Relaxed surfaces of CsCuZrSe3 (Cmcm)

Miller indices refer to the conventional cell with roughly a = 3.9 Å, b = 16.1 Å, c = 10.3 Å. A slab's termination, or an adsorbate's site, needn't be the most stable one. Unless it was free, the lattice is the bulk crystal's, which may come from another functional.

A (130) slab (8 Cs, 8 Cu, 24 Se and 8 Zr atoms), relaxed in r2SCAN with the first 22 atoms held:
48
Lattice="9.9848 0 0 0 10.2574 0 0 0 28.4461" pbc="T T F"
Cs 8.673 7.693 11.895
Se 5.654 5.662 12.121
Se 2.279 7.693 12.087
Se 5.654 9.724 12.121
Zr 3.032 0 12.638
Zr 3.032 5.129 12.638
Se 0.411 0.533 13.154
Se 3.786 2.564 13.188
Se 0.411 4.595 13.154
Cs 7.376 2.564 13.38
Cu 1.451 2.564 13.914
Cu 2.297 7.693 14.532
Cs 6.356 7.693 15.066
Se 3.336 5.662 15.292
Se 9.946 7.693 15.258
Se 3.336 9.724 15.292
Zr 0.715 0 15.809
Zr 0.715 5.129 15.809
Se 8.079 0.533 16.325
Se 8.079 4.595 16.325
Se 1.468 2.564 16.359
Cs 5.059 2.564 16.551
Cs 0.948 7.693 8.506
Se 7.861 5.617 8.839
Cu 6.841 7.693 8.769
Se 7.861 9.769 8.839
Se 4.504 7.693 8.868
Se 5.935 2.564 9.597
Zr 5.445 5.191 9.63
Zr 5.445 10.195 9.63
Cs 9.724 2.564 9.816
Se 2.762 0.497 9.981
Se 2.762 4.632 9.981
Cu 3.736 2.564 10.753
Cu 4.591 7.693 11.309
Cu 9.141 2.564 17.137
Cu 0.012 7.693 17.693
Se 0.986 5.626 18.466
Se 0.986 9.76 18.466
Cs 4.008 7.693 18.63
Zr 8.287 0.062 18.817
Zr 8.287 5.067 18.817
Se 7.797 7.693 18.849
Se 5.871 0.489 19.607
Se 9.228 2.564 19.578
Se 5.871 4.64 19.607
Cu 6.891 2.564 19.677
Cs 2.8 2.564 19.94

A (010) slab (4 Cs, 4 Cu, 12 Se and 4 Zr atoms), relaxed in r2SCAN:
24
Lattice="3.9276 0 0 0 10.2574 0 0 0 32.6741" pbc="T T F"
Cs 0 7.693 8.607
Se 1.964 5.635 10.508
Se 1.964 9.751 10.508
Se 0 2.564 11.34
Cu 1.964 7.693 11.785
Zr 0 0.05 12.329
Zr 0 5.079 12.329
Cu 1.964 2.564 12.805
Se 0 7.693 13.228
Se 1.964 0.547 14.129
Se 1.964 4.582 14.129
Cs 1.964 7.693 16.222
Cs 0 2.564 16.453
Se 0 5.675 18.545
Se 0 9.711 18.545
Se 1.964 2.564 19.446
Cu 0 7.693 19.869
Zr 1.964 5.179 20.345
Zr 1.964 10.207 20.345
Cu 0 2.564 20.89
Se 1.964 7.693 21.334
Se 0 0.507 22.166
Se 0 4.622 22.166
Cs 1.964 2.564 24.067

A (011) slab (6 Cs, 6 Cu, 18 Se and 6 Zr atoms), relaxed in r2SCAN:
36
Lattice="3.9276 0 0 0 19.1092 0 0 0 29.9238" pbc="T T F"
Cu 0 5.024 8.572
Se 1.964 6.247 8.775
Se 0 2.785 9.22
Se 1.964 11.934 10.095
Zr 1.964 4.138 10.486
Cs 0 8.631 10.475
Cs 0 18.618 10.746
Se 1.964 15.442 10.773
Zr 0 13.628 10.902
Se 0 5.316 12.043
Se 1.964 1.952 12.326
Cu 1.964 11.858 12.505
Cu 0 3.141 13.118
Se 0 13.102 13.398
Se 1.964 9.679 13.484
Se 0 18.595 14.39
Cs 1.964 5.995 14.908
Zr 1.964 1.296 14.962
Zr 0 10.85 14.962
Cs 1.964 15.705 15.015
Se 0 3.106 15.533
Se 1.964 12.022 16.44
Se 0 8.598 16.526
Cu 0 18.56 16.806
Cu 1.964 9.842 17.419
Se 1.964 0.64 17.598
Se 0 16.385 17.881
Zr 0 8.072 19.022
Cs 0 3.083 19.178
Se 1.964 6.258 19.15
Cs 0 13.07 19.449
Zr 1.964 17.563 19.438
Se 1.964 9.767 19.828
Se 0 18.916 20.704
Se 1.964 15.454 21.148
Cu 0 16.676 21.352

A (001) slab (8 Cs, 8 Cu, 24 Se and 8 Zr atoms), relaxed in r2SCAN:
48
Lattice="3.9276 0 0 0 16.1229 0 0 0 36.8947" pbc="T T F"
Se 1.964 7.123 7.872
Cs 0 4.227 8.343
Cu 0 8.281 8.335
Se 1.964 1.686 9.936
Se 0 9.849 10.07
Zr 1.964 8.054 10.396
Zr 0 0.177 11.004
Se 1.964 14.44 11.13
Se 0 6.269 11.201
Cs 0 12.017 13.132
Cs 1.964 4.013 13.175
Se 1.964 8.978 13.168
Cu 1.964 15.626 13.232
Cu 0 7.515 13.275
Se 0 0.998 13.388
Se 0 6.229 15.296
Se 1.964 14.355 15.285
Zr 1.964 8.081 15.598
Zr 0 16.073 16.122
Se 1.964 1.8 16.436
Se 0 9.822 16.363
Se 1.964 7.105 18.357
Cu 0 8.576 18.442
Cs 1.964 12.143 18.36
Cu 1.964 0.515 18.452
Cs 0 4.081 18.535
Se 0 15.166 18.537
Se 1.964 1.761 20.532
Se 0 9.862 20.459
Zr 1.964 8.012 20.773
Zr 0 0.02 21.297
Se 0 6.294 21.609
Se 1.964 14.291 21.598
Se 1.964 9.06 23.506
Cu 1.964 15.576 23.62
Se 0 0.917 23.727
Cu 0 7.564 23.663
Cs 0 12.075 23.72
Cs 1.964 3.956 23.763
Se 1.964 14.33 25.694
Se 0 6.379 25.765
Zr 1.964 8.239 25.891
Zr 0 16.115 26.498
Se 1.964 1.788 26.825
Se 0 9.747 26.959
Cu 1.964 0.219 28.56
Cs 1.964 12.289 28.552
Se 0 15.185 29.022

A (010) slab (8 Cs, 8 Cu, 24 Se and 8 Zr atoms), relaxed in r2SCAN:
48
Lattice="7.8552 0 0 0 10.2574 0 0 0 32.6741" pbc="T T F"
Cs 0.053 7.693 8.536
Cs 5.82 2.564 8.759
Se 1.978 5.648 10.503
Se 5.882 5.665 10.483
Se 1.978 9.738 10.503
Se 5.882 9.721 10.483
Se 0.049 2.564 11.378
Se 3.859 2.564 11.412
Cu 1.99 7.693 11.77
Cu 5.869 7.693 11.784
Zr 0.008 0.002 12.303
Zr 0.008 5.126 12.303
Zr 3.915 5.131 12.318
Zr 3.915 10.255 12.318
Cu 5.895 2.564 12.794
Cu 1.937 2.564 12.907
Se 3.93 7.693 13.246
Se 7.853 7.693 13.224
Se 1.96 0.512 14.141
Se 5.895 0.54 14.106
Se 1.96 4.617 14.141
Se 5.895 4.589 14.106
Cs 5.899 7.693 16.243
Cs 1.958 7.693 16.256
Cs 3.933 2.564 16.418
Cs 7.847 2.564 16.431
Se 3.931 5.641 18.533
Se 3.931 9.745 18.533
Se 7.852 5.669 18.568
Se 7.852 9.717 18.568
Se 1.961 2.564 19.428
Se 5.894 2.564 19.451
Cu 3.954 7.693 19.767
Cu 7.852 7.693 19.881
Zr 1.977 0.002 20.356
Zr 1.977 5.127 20.356
Zr 5.883 5.131 20.371
Zr 5.883 10.255 20.371
Cu 0.022 2.564 20.89
Cu 3.902 2.564 20.904
Se 2.032 7.693 21.262
Se 5.843 7.693 21.296
Se 0.009 0.536 22.191
Se 3.913 0.519 22.171
Se 0.009 4.592 22.191
Se 3.913 4.61 22.171
Cs 0.072 7.693 23.915
Cs 5.838 2.564 24.138
